Relaxed structures from a DFT study of these cases:
- an O vacancy with added 2 H near the interface of amorphous Al2O3 on amorphous InGaZnO4
- an O vacancy near the interface of amorphous Al2O3 on amorphous InGaZnO4

They can include metastable forms and reference structures, such as a clean host or a free molecule. Learned potentials proposed many of the starting structures, and made any amorphous part.

A periodic cell (Al52Ga20H2In20O157Zn20, charge +2), relaxed in r2SCAN:
271
Lattice="11 0 0 0 11 0 0 0 25.6374" pbc="T T T"
O 7.584 9.389 0.018
O 0.151 9.948 0.212
Zn 6.863 0.265 0.536
In 2.679 4.132 0.503
Zn 3.506 0.691 0.65
Ga 8.021 3.687 0.575
In 10.77 6.023 1.081
O 6.183 3.146 1.247
O 8.796 5.295 1.18
O 0.994 7.78 1.159
In 9.463 8.978 1.22
O 3.884 5.67 1.301
In 2.991 7.552 1.308
O 3.33 9.78 1.445
O 3.123 2.351 1.594
O 9.143 2.628 1.645
Zn 0.046 2.881 1.604
Ga 5.588 6.567 1.614
O 0.451 0.918 1.752
Zn 1.474 10.083 1.778
O 5.744 0.222 2.137
O 0.95 4.506 2.151
Ga 5.969 1.984 2.593
O 8.87 10.469 2.576
O 9.697 7.422 2.67
O 4.502 7.7 2.897
O 6.445 5.831 3.123
Zn 8.498 5.787 3.099
Ga 10.43 0.274 3.172
In 4.451 9.879 3.32
Ga 2.971 2.042 3.398
O 0.512 9.711 3.485
Zn 8.928 2.796 3.56
O 1.429 6.781 3.624
O 2.966 0.29 3.883
O 7.288 1.873 3.853
O 4.743 2.598 3.868
Ga 1.501 4.899 3.904
Ga 10.995 7.911 3.939
Zn 5.201 4.604 4.043
O 1.74 2.997 4.309
O 9.373 4.485 4.303
O 6.212 9.405 4.323
Zn 3.231 7.049 4.398
In 7.66 10.861 4.42
O 3.38 5.11 4.502
O 10.159 1.429 4.551
In 6.248 7.406 4.642
Zn 1.802 10.127 4.973
O 3.253 8.839 5.064
O 8.088 6.857 5.288
Ga 5.76 2.31 5.568
Zn 0.151 2.918 5.581
O 6.314 4.088 5.586
O 10.847 8.027 5.736
O 0.936 4.893 5.769
O 9.008 10.093 5.791
O 6.643 0.809 6.055
In 8.458 4.886 6.105
O 5.026 6.757 6.18
In 2.834 3.962 6.297
O 4.128 2.23 6.535
Zn 0.45 6.464 6.747
O 1.056 10.68 6.694
In 8.914 8.199 6.779
In 9.991 0.544 6.907
O 9.703 2.692 7.036
In 3.956 8.304 7.025
Zn 2.75 0.866 7.13
O 1.474 2.511 7.124
Zn 5.695 5.327 7.445
O 4.222 10.364 7.405
O 9.636 6.175 7.491
O 1.908 7.614 7.6
O 7.081 8.752 7.82
Ga 0.942 9.207 7.844
In 6.433 10.79 7.824
O 7.474 4.481 7.896
O 4.001 4.447 7.957
O 8.448 0.416 8.397
Ga 4.376 2.692 8.53
O 10.23 8.899 8.472
O 6.046 1.894 8.626
In 8.06 2.572 8.57
In 0.269 3.099 8.752
O 3.309 1.17 9.105
Zn 8.652 5.518 9.102
O 4.242 8.299 9.143
O 10.924 1.02 9.172
O 5.912 6.08 9.313
Ga 3.891 10.188 9.314
O 1.974 9.726 9.351
Zn 2.286 7.556 9.615
O 9.504 3.807 9.683
In 6.353 8.108 9.685
O 5.69 10.423 9.927
Zn 1.59 0.532 9.976
O 1.682 3.906 10.012
Ga 10.032 7.934 10.086
O 8.355 7.084 10.234
In 9.384 0.212 10.378
O 4.526 3.395 10.38
Ga 4.716 5.257 10.404
O 0.511 6.926 10.393
Zn 6.002 1.399 10.571
O 7.928 1.738 10.649
O 3.201 6.349 10.805
Ga 2.864 2.99 11.178
O 9.755 9.369 11.252
O 2.11 1.381 11.589
In 1.206 5.317 11.627
In 9.16 3.015 11.728
O 3.417 9.347 11.779
Zn 7.524 6.364 11.998
Ga 4.232 7.492 11.979
O 5.924 8.44 11.978
O 5.43 5.904 12.07
O 10.088 0.992 12.325
O 5.164 1.227 12.267
O 0.001 3.611 12.314
Zn 5.059 10.315 12.302
O 8.131 4.642 12.457
O 2.803 4.158 12.579
Ga 0.848 1.262 12.892
Ga 9.799 8.963 13.061
O 8.309 7.794 13.246
Ga 2.281 9.124 13.253
Zn 4.339 4.84 13.437
O 0.529 8.286 13.385
O 3.223 7.375 13.487
O 0.516 5.61 13.632
Ga 5.958 2 13.686
O 7.831 2.183 13.732
Ga 6.685 8.457 13.796
O 1.478 10.759 13.789
O 5.878 3.804 14.017
Al 0.018 3.985 14.106
Al 7.716 4.092 14.079
O 6.245 10.21 14.067
O 0.63 2.288 14.381
O 9.504 10.027 14.534
Al 0.61 6.999 14.618
In 9.328 1.131 14.809
O 9.376 3.82 14.878
O 7.419 5.613 15.047
O 3.043 9.254 15.085
O 5.688 7.631 15.227
O 4.085 5.701 15.314
Al 3.585 7.525 15.303
O 5.322 1.464 15.379
Al 1.85 10.465 15.528
O 10.174 7.286 15.587
O 1.931 6.772 15.717
Al 6.166 10.939 15.675
O 3.007 3.374 15.75
Al 5.776 5.733 15.825
O 0.641 4.236 15.983
Al 2.417 5.042 16.041
Al 8.62 6.526 16.026
Al 9.783 9.028 16.013
Al 1.335 2.49 16.076
O 7.818 0.324 16.221
O 2.178 0.971 16.287
O 8.137 8.29 16.307
O 0.42 9.708 16.342
Al 4.555 2.783 16.365
O 10.452 1.879 16.579
Al 9.751 3.597 16.694
O 5.685 4.138 16.768
O 5.485 9.775 16.808
Al 6.471 8.241 16.911
O 8.021 2.859 17.239
O 8.903 5.191 17.194
O 3.908 7.667 17.284
O 6.615 6.418 17.368
Al 7.228 4.384 17.605
Al 7.874 1.198 17.752
O 2.471 5.207 17.818
Al 4.137 9.306 17.847
O 2.699 10.187 17.776
O 4.224 1.964 17.882
O 1.495 2.586 18.039
Al 2.582 1.054 18.12
Al 0.945 9.605 18.053
Al 2.678 6.872 18.324
O 10.287 3.545 18.504
O 1.324 7.962 18.534
O 10.137 9.111 18.537
O 6.431 0.604 18.606
Al 10.82 1.797 18.625
Al 1.141 4.302 18.66
O 6.711 8.542 18.69
O 0.799 0.212 18.835
O 9.236 0.833 18.808
O 0.113 5.753 18.944
Al 7.171 6.829 19.134
Al 9.429 5.067 19.221
O 7.429 4.775 19.322
O 8.91 6.854 19.329
Al 10.661 7.459 19.263
Al 5.035 1.577 19.42
Al 9.395 10.282 19.643
O 4.543 9.358 19.669
Al 6.333 10.062 19.656
O 3.305 0.935 19.873
O 3.397 6.763 19.952
O 1.933 4.215 20.326
O 5.886 6.431 20.309
O 0.407 1.927 20.446
O 5.891 2.874 20.403
O 7.889 10.085 20.489
Al 0.883 0.193 20.712
Al 6.132 4.685 20.734
O 5.553 0.387 20.84
Al 4.785 7.783 20.791
O 9.735 4.696 20.945
O 2.032 9.765 20.873
Al 3.701 10.522 20.907
O 0.041 7.504 20.999
Al 2.907 5.5 21.08
O 10.347 10.363 21.083
Al 1.291 3.002 21.456
Al 6.603 1.711 21.668
O 6.07 8.674 21.71
O 4.358 4.676 21.779
Al 0.012 5.782 21.796
Al 1.581 8.171 21.777
O 1.756 6.296 22.147
O 3.53 8.131 22.103
Al 7.469 9.588 22.126
O 8.185 2.359 22.186
O 7.129 4.907 22.234
Al 8.816 4.217 22.388
O 0.914 0.456 22.528
O 2.655 2.42 22.513
O 0.512 4.032 22.612
O 3.793 10.907 22.732
Al 4.095 3.336 22.916
Al 10.507 10.248 22.863
O 6.951 0.07 22.992
O 5.472 2.184 23.017
O 9.75 5.945 23.068
O 8.92 9.083 23.056
Al 2.379 0.815 23.298
O 0.642 8.854 23.275
Al 5.299 0.366 23.532
Al 6.557 5.64 23.747
Al 9.2 7.433 23.738
Al 8.706 1.8 23.828
Al 3.948 7.907 23.758
O 9.92 0.52 24.139
O 9.342 3.513 24.059
O 5.171 6.702 24.108
Al 0.085 3.894 24.283
O 7.568 7.037 24.256
O 5.067 9.176 24.644
O 4.109 3.539 24.673
O 6.764 4.296 24.826
H 8.016 9.579 24.788
O 2.61 7.981 24.855
O 2.08 0.497 24.967
Al 0.839 8.42 25.021
O 7.513 1.824 25.14
Al 5.766 2.772 25.102
O 5.114 0.932 25.196
O 0.974 5.123 25.201
O 10.104 7.657 25.238
Al 6.32 7.868 25.191
O 0.509 2.538 25.316
Al 0.339 0.749 25.436
H 4.553 9.536 25.396

A periodic cell (Al52Ga20H2In20O157Zn20, charge +4), relaxed in HSE06:
271
Lattice="11 0 0 0 11 0 0 0 25.6374" pbc="T T T"
Ga 8.412 3.726 0.127
O 7.505 9.15 0.132
O 0.288 10.047 0.15
In 2.595 3.985 0.38
H 8.752 6.133 0.375
Zn 3.541 0.623 0.718
Zn 6.318 10.501 0.685
O 9.103 5.435 0.947
O 3.98 5.554 1.028
In 3.538 7.621 1.048
In 9.398 9.123 1.045
O 1.484 7.885 1.137
O 5.805 3.104 1.231
Ga 5.69 4.979 1.264
In 0.188 6.247 1.289
Zn 0.014 2.992 1.545
O 3.381 9.82 1.517
O 3.072 2.327 1.601
O 9.106 2.86 1.552
O 0.388 1.058 1.665
Zn 1.49 9.883 1.785
O 5.542 0.223 2.227
O 0.99 4.503 2.182
O 9.728 7.517 2.527
O 8.872 10.48 2.549
Ga 5.897 1.952 2.612
O 6.429 5.589 2.851
O 4.467 7.73 2.94
Ga 10.415 0.344 3.063
Zn 8.512 5.956 3.116
Ga 2.924 2.058 3.412
Zn 8.872 2.852 3.484
O 0.468 9.768 3.459
In 4.333 9.896 3.47
O 1.164 6.728 3.58
O 7.285 1.844 3.746
O 4.7 2.62 3.886
Ga 10.86 8.008 3.93
O 2.902 0.339 3.999
Ga 1.396 4.864 3.975
Zn 5.09 4.666 4.132
O 9.292 4.55 4.229
Zn 3.006 7.108 4.181
O 6.171 9.444 4.342
O 10.12 1.524 4.395
O 1.733 3.004 4.378
In 6.096 7.404 4.357
In 7.651 10.882 4.41
O 3.269 5.188 4.516
O 7.97 6.896 5.003
Zn 1.685 10.164 4.996
O 3.099 8.812 5.058
Ga 5.68 2.321 5.585
Zn 0.112 2.773 5.614
O 6.259 4.091 5.551
O 10.731 8.059 5.711
O 0.846 4.862 5.821
O 8.954 10.136 5.82
O 6.629 0.861 6.042
In 8.3 4.963 5.979
O 5.101 6.779 6.095
In 2.746 3.969 6.331
O 4.078 2.247 6.555
Zn 0.331 6.478 6.696
In 8.791 8.214 6.697
O 0.996 10.659 6.747
In 3.927 8.241 6.94
In 9.944 0.415 7.105
Zn 2.719 0.854 7.122
O 9.7 2.523 7.1
O 1.442 2.489 7.158
O 4.2 10.319 7.338
Zn 5.64 5.346 7.422
O 9.449 6.236 7.352
O 1.851 7.57 7.565
O 7.442 4.441 7.804
O 7.04 8.758 7.794
In 6.387 10.785 7.783
O 3.961 4.446 7.947
Ga 0.919 9.159 7.855
O 10.194 8.873 8.441
O 8.358 0.366 8.496
In 8.016 2.554 8.543
Ga 4.332 2.679 8.528
O 6.006 1.883 8.63
In 0.211 3.026 8.767
Zn 8.573 5.52 9.011
O 3.279 1.126 9.088
O 4.213 8.248 9.055
Ga 3.865 10.14 9.225
O 10.869 0.963 9.265
O 5.895 6.043 9.312
O 1.97 9.675 9.344
O 9.45 3.819 9.646
Zn 2.249 7.495 9.574
In 6.3 8.084 9.627
O 5.628 10.378 9.904
Zn 1.579 0.469 9.989
O 1.595 3.866 10.03
Ga 9.984 7.923 10.056
O 8.31 7.066 10.201
O 4.449 3.381 10.368
Ga 4.668 5.239 10.386
O 0.452 6.892 10.389
In 9.303 0.213 10.465
Zn 5.972 1.366 10.561
O 7.894 1.771 10.67
O 3.164 6.334 10.802
Ga 2.799 2.966 11.172
O 9.712 9.343 11.25
O 2.052 1.357 11.605
In 1.155 5.286 11.621
In 9.118 3.074 11.686
O 3.378 9.295 11.83
Zn 7.48 6.338 11.956
Ga 4.181 7.46 11.992
O 5.876 8.399 11.982
O 5.376 5.872 12.06
O 5.168 1.195 12.281
O 10.95 3.573 12.344
Zn 5.025 10.286 12.269
O 10.016 0.977 12.402
O 8.087 4.635 12.501
O 2.748 4.126 12.576
Ga 0.798 1.224 12.902
Ga 9.758 8.896 13.038
O 8.266 7.746 13.256
Ga 2.245 9.089 13.278
Zn 4.299 4.801 13.406
O 0.498 8.245 13.4
O 3.18 7.335 13.519
Ga 5.907 1.988 13.714
O 0.541 5.546 13.656
O 7.771 2.175 13.792
Ga 6.636 8.416 13.774
O 1.43 10.719 13.813
O 5.825 3.793 14.069
Al 10.977 3.936 14.126
Al 7.68 4.048 14.107
O 6.235 10.163 14.086
O 0.514 2.195 14.431
O 9.476 9.99 14.499
Al 0.614 6.95 14.612
In 9.319 1.108 14.736
O 9.343 3.813 14.915
O 7.386 5.537 15.125
O 2.966 9.2 15.148
O 5.661 7.561 15.233
O 4.019 5.635 15.344
Al 3.546 7.466 15.304
O 5.299 1.423 15.417
Al 1.753 10.409 15.542
O 10.157 7.231 15.551
Al 6.192 10.919 15.669
O 2.955 3.285 15.809
Al 5.719 5.635 15.819
O 1.89 6.724 15.783
Al 9.743 8.966 15.922
O 0.601 4.172 15.975
Al 2.348 4.955 16.03
Al 8.629 6.462 16.01
Al 1.271 2.419 16.123
O 7.837 0.335 16.22
O 8.134 8.214 16.324
O 2.093 0.883 16.361
Al 4.514 2.713 16.421
O 0.335 9.65 16.399
O 10.414 1.879 16.676
Al 9.732 3.599 16.719
O 5.635 4.076 16.826
O 5.507 9.743 16.806
Al 6.449 8.166 16.876
O 8.023 2.9 17.317
O 8.912 5.196 17.254
O 3.873 7.648 17.258
O 6.547 6.352 17.414
Al 7.186 4.41 17.63
Al 7.897 1.224 17.735
Al 4.101 9.303 17.747
O 2.296 5.156 17.811
O 4.171 1.881 17.944
O 2.627 10.107 17.875
O 1.472 2.518 18.1
Al 0.877 9.539 18.106
Al 2.55 0.979 18.18
Al 2.588 6.824 18.176
O 6.44 0.632 18.584
Al 10.806 1.794 18.638
O 10.321 3.606 18.576
O 1.226 7.845 18.556
O 6.729 8.491 18.664
O 10.155 9.096 18.707
Al 1.155 4.209 18.797
O 0.717 0.152 18.922
O 9.206 0.883 18.874
Al 7.208 6.803 19.109
O 8.944 6.788 19.284
O 7.33 4.811 19.385
Al 9.406 5.021 19.356
Al 10.616 7.452 19.384
Al 5.001 1.503 19.474
Al 6.4 10.09 19.518
O 0.198 5.654 19.573
O 4.615 9.322 19.582
O 3.501 6.599 19.738
Al 9.47 10.354 19.687
O 3.331 0.766 19.951
O 2.149 4.056 20.306
Al 4.67 7.691 20.424
O 7.923 9.952 20.413
O 0.438 1.937 20.48
O 5.858 2.841 20.451
O 6.072 6.616 20.529
Al 0.884 0.202 20.765
Al 6.113 4.703 20.838
O 5.689 0.269 20.864
O 1.954 9.657 20.89
Al 2.964 5.449 20.977
Al 3.685 10.29 20.997
O 9.476 4.793 21.13
O 10.796 7.62 21.135
O 10.239 10.514 21.266
Al 1.404 2.957 21.48
Al 6.597 1.675 21.637
Al 0.05 5.756 21.626
O 4.424 4.708 21.741
Al 1.35 8.195 21.773
O 1.864 6.468 21.865
H 6.896 7.724 21.869
O 4.053 8.412 21.893
O 8.211 2.307 22.147
Al 8.067 9.796 22.131
Al 8.667 4.012 22.419
O 6.876 8.528 22.409
O 1.05 0.471 22.546
O 2.767 2.452 22.52
O 0.618 4.108 22.479
O 7.019 4.79 22.456
O 3.838 10.907 22.729
Al 4.238 3.314 22.869
O 7.272 0.171 23.018
O 5.522 2.057 23.019
Al 10.694 10.349 23.052
Al 2.509 0.88 23.317
O 10.431 6.055 23.286
O 0.788 8.889 23.333
O 9.256 9.174 23.254
Al 5.402 0.166 23.578
Al 4.266 8.264 23.631
Al 8.474 1.453 23.732
Al 9.652 7.49 23.795
Al 6.711 5.763 23.917
O 9.324 3.842 24.077
Al 0.104 4.393 24.15
O 5.481 7.01 24.123
O 9.993 0.668 24.172
O 7.992 6.958 24.192
O 5.424 9.492 24.25
Al 6.821 8.341 24.311
O 4.27 3.549 24.614
O 2.914 8.17 24.707
O 2.156 0.71 24.977
O 7.49 2.207 24.963
Al 5.733 2.572 25.126
Al 1.11 8.512 25.07
O 5.212 0.848 25.231
O 0.561 2.829 25.223
O 1.181 5.325 25.239
O 6.773 4.771 25.355
O 10.386 7.723 25.379
Al 0.432 0.961 25.454

A periodic cell (Al52Ga20H2In20O157Zn20, charge +2), relaxed in HSE06:
271
Lattice="11 0 0 0 11 0 0 0 25.6374" pbc="T T T"
Ga 8.344 3.631 0.129
O 7.538 9.312 0.216
O 0.244 9.901 0.2
H 8.63 6.08 0.365
In 2.611 3.955 0.454
Zn 3.51 0.542 0.701
H 5.594 7.705 0.723
Zn 6.503 10.767 0.744
O 8.976 5.394 0.955
In 3.628 7.622 1.044
O 3.926 5.487 1.103
O 1.472 7.737 1.08
In 9.399 9.072 1.059
O 5.79 3.072 1.177
Ga 5.669 4.957 1.169
In 0.113 6.159 1.214
O 3.021 2.242 1.626
Zn 0.029 2.848 1.585
O 9.106 2.838 1.571
O 3.327 9.783 1.602
O 0.344 0.92 1.673
Zn 1.45 9.691 1.8
O 0.934 4.444 2.182
O 5.498 0.254 2.252
O 9.715 7.46 2.494
Ga 5.843 1.989 2.614
O 8.839 10.429 2.607
O 6.402 5.543 2.782
Zn 8.439 5.885 3.049
Ga 10.396 0.27 3.101
O 4.415 7.7 3.059
Ga 2.899 2.013 3.441
Zn 8.861 2.83 3.493
O 0.446 9.691 3.484
In 4.306 9.884 3.507
O 1.134 6.682 3.613
O 7.235 1.867 3.758
O 4.66 2.645 3.891
Ga 10.813 7.932 3.931
Ga 1.359 4.83 3.979
O 2.907 0.333 4.121
Zn 5.062 4.689 4.078
O 9.264 4.545 4.219
Zn 2.954 7.087 4.23
O 10.104 1.497 4.396
O 1.693 2.975 4.377
In 6.071 7.418 4.374
O 6.14 9.47 4.398
In 7.633 10.898 4.434
O 3.239 5.158 4.541
O 7.95 6.904 4.976
Zn 1.641 10.122 5.022
O 3.05 8.792 5.117
O 6.243 4.13 5.515
Ga 5.696 2.353 5.57
Zn 0.11 2.73 5.638
O 10.697 8.031 5.711
O 0.826 4.838 5.844
O 8.936 10.144 5.851
In 8.273 4.984 5.962
O 6.662 0.91 6.074
O 5.102 6.787 6.126
In 2.747 3.965 6.339
O 4.105 2.259 6.561
Zn 0.321 6.467 6.709
In 8.779 8.214 6.704
O 0.983 10.65 6.774
In 3.928 8.248 6.961
Zn 2.756 0.847 7.103
O 9.719 2.495 7.12
In 9.945 0.386 7.161
O 1.462 2.471 7.171
O 4.215 10.329 7.343
Zn 5.637 5.359 7.435
O 9.425 6.24 7.352
O 1.838 7.567 7.588
O 7.436 4.433 7.791
O 7.041 8.761 7.8
In 6.406 10.795 7.79
O 3.965 4.452 7.947
Ga 0.927 9.161 7.892
O 8.368 0.365 8.546
Ga 4.352 2.692 8.538
O 10.195 8.894 8.463
In 8.034 2.557 8.556
O 6.026 1.896 8.655
In 0.227 3.036 8.783
Zn 8.552 5.53 9.017
O 3.305 1.129 9.085
O 4.226 8.266 9.064
Ga 3.888 10.159 9.239
O 10.886 0.976 9.301
O 5.918 6.059 9.318
O 1.988 9.692 9.361
O 9.449 3.83 9.636
Zn 2.271 7.519 9.592
In 6.316 8.107 9.653
O 5.664 10.382 9.883
Zn 1.61 0.492 10.001
O 1.616 3.907 10.014
Ga 9.992 7.959 10.095
O 8.328 7.091 10.206
O 4.465 3.404 10.366
Ga 4.699 5.257 10.415
O 0.472 6.94 10.397
In 9.341 0.24 10.531
Zn 6.005 1.349 10.569
O 7.926 1.78 10.704
O 3.2 6.37 10.805
Ga 2.809 3.015 11.177
O 9.745 9.372 11.305
O 2.076 1.401 11.596
In 1.184 5.347 11.631
In 9.14 3.098 11.714
O 3.416 9.328 11.829
Zn 7.505 6.38 11.986
Ga 4.228 7.488 12.003
O 5.923 8.425 11.987
O 5.412 5.899 12.066
O 5.201 1.211 12.281
O 10.949 3.695 12.304
Zn 5.038 10.305 12.354
O 10.078 1.025 12.467
O 2.797 4.202 12.549
O 8.091 4.662 12.484
Ga 0.876 1.242 12.951
Ga 9.806 8.929 13.115
O 8.307 7.784 13.261
Ga 2.291 9.105 13.298
O 0.543 8.278 13.427
Zn 4.328 4.844 13.455
O 3.241 7.357 13.522
Ga 5.957 2.016 13.702
O 0.582 5.622 13.662
O 7.819 2.203 13.782
Ga 6.688 8.447 13.81
O 1.506 10.749 13.834
O 5.871 3.815 14.045
Al 0.045 4.007 14.104
Al 7.725 4.092 14.108
O 6.26 10.198 14.079
O 0.79 2.391 14.34
O 9.515 9.997 14.583
Al 0.643 6.996 14.665
In 9.299 1.101 14.801
O 9.409 3.843 14.876
O 7.442 5.596 15.091
O 3.085 9.248 15.098
O 5.723 7.616 15.248
O 4.11 5.7 15.344
Al 3.621 7.519 15.327
O 5.33 1.456 15.387
O 10.196 7.271 15.619
Al 1.903 10.459 15.573
Al 6.186 10.937 15.681
O 3.048 3.385 15.778
O 1.964 6.779 15.766
Al 5.801 5.715 15.852
O 0.669 4.25 16.018
Al 1.375 2.506 16.06
Al 2.442 5.041 16.061
Al 8.641 6.514 16.062
Al 9.819 9.009 16.067
O 7.824 0.335 16.232
O 2.215 0.987 16.288
O 0.467 9.688 16.35
Al 4.588 2.779 16.385
O 8.171 8.27 16.356
O 10.488 1.882 16.503
Al 9.788 3.587 16.683
O 5.719 4.125 16.795
O 5.535 9.766 16.812
Al 6.499 8.224 16.941
O 8.935 5.175 17.223
O 8.055 2.851 17.263
O 3.953 7.679 17.285
O 6.642 6.398 17.397
Al 7.26 4.372 17.629
O 2.729 10.191 17.734
Al 7.89 1.188 17.774
O 2.504 5.2 17.833
Al 4.176 9.325 17.832
O 4.271 1.953 17.901
O 1.528 2.577 18.04
Al 2.627 1.06 18.115
Al 0.993 9.595 18.053
Al 2.72 6.87 18.301
O 10.332 3.535 18.496
O 1.371 7.956 18.543
O 10.18 9.101 18.507
Al 10.875 1.798 18.623
O 6.471 0.58 18.655
Al 1.173 4.294 18.657
O 6.717 8.502 18.726
O 0.838 0.202 18.834
O 9.305 0.841 18.762
O 0.151 5.742 18.968
Al 9.466 5.06 19.213
Al 7.218 6.802 19.155
O 8.956 6.847 19.319
Al 10.702 7.454 19.253
Al 5.085 1.544 19.437
O 7.453 4.772 19.352
O 4.552 9.382 19.629
Al 9.492 10.309 19.61
Al 6.379 10 19.765
O 3.35 0.913 19.87
O 3.495 6.724 19.899
O 1.965 4.212 20.331
O 0.457 1.924 20.442
O 5.92 2.875 20.436
O 5.981 6.429 20.398
O 8 10.166 20.46
Al 0.945 0.2 20.709
Al 4.852 7.797 20.684
Al 6.173 4.68 20.801
O 5.603 0.393 20.895
O 9.741 4.704 20.943
O 2.063 9.761 20.854
Al 3.726 10.496 20.904
Al 2.974 5.491 21.049
O 0.096 7.521 20.977
O 10.421 10.364 21.067
Al 1.315 3.008 21.462
O 6.191 8.824 21.462
Al 6.612 1.737 21.685
Al 0.05 5.803 21.747
Al 1.647 8.162 21.743
O 4.407 4.653 21.77
O 3.634 8.171 21.981
O 1.815 6.296 22.094
Al 7.623 9.614 22.079
O 8.235 2.378 22.204
Al 8.883 4.194 22.408
O 7.159 4.857 22.37
O 0.97 0.446 22.53
O 2.682 2.431 22.507
O 0.477 4.013 22.603
O 3.828 10.91 22.707
Al 10.599 10.215 22.845
Al 4.149 3.303 22.891
O 7.166 0.165 22.991
O 9.834 6.003 23.032
O 9.039 9.05 22.976
O 5.526 2.159 23.075
Al 2.438 0.821 23.294
O 0.74 8.824 23.261
Al 5.387 0.058 23.568
Al 4.19 8.153 23.607
Al 8.467 1.396 23.701
Al 6.656 5.761 23.798
Al 9.379 7.482 23.761
O 5.319 6.85 24
O 9.93 0.47 24.125
O 5.449 9.345 24.134
O 9.336 3.718 24.159
Al 0.114 3.947 24.29
O 7.751 7.058 24.378
O 4.146 3.467 24.655
O 2.881 8.182 24.737
O 2.128 0.521 24.958
O 7.483 2.05 25.027
Al 5.706 2.528 25.033
Al 6.473 8.161 24.981
Al 1.07 8.423 24.997
O 5.185 0.775 25.207
O 6.699 4.664 25.211
O 1.047 5.113 25.226
O 0.539 2.551 25.276
O 10.317 7.636 25.264
Al 0.392 0.733 25.44
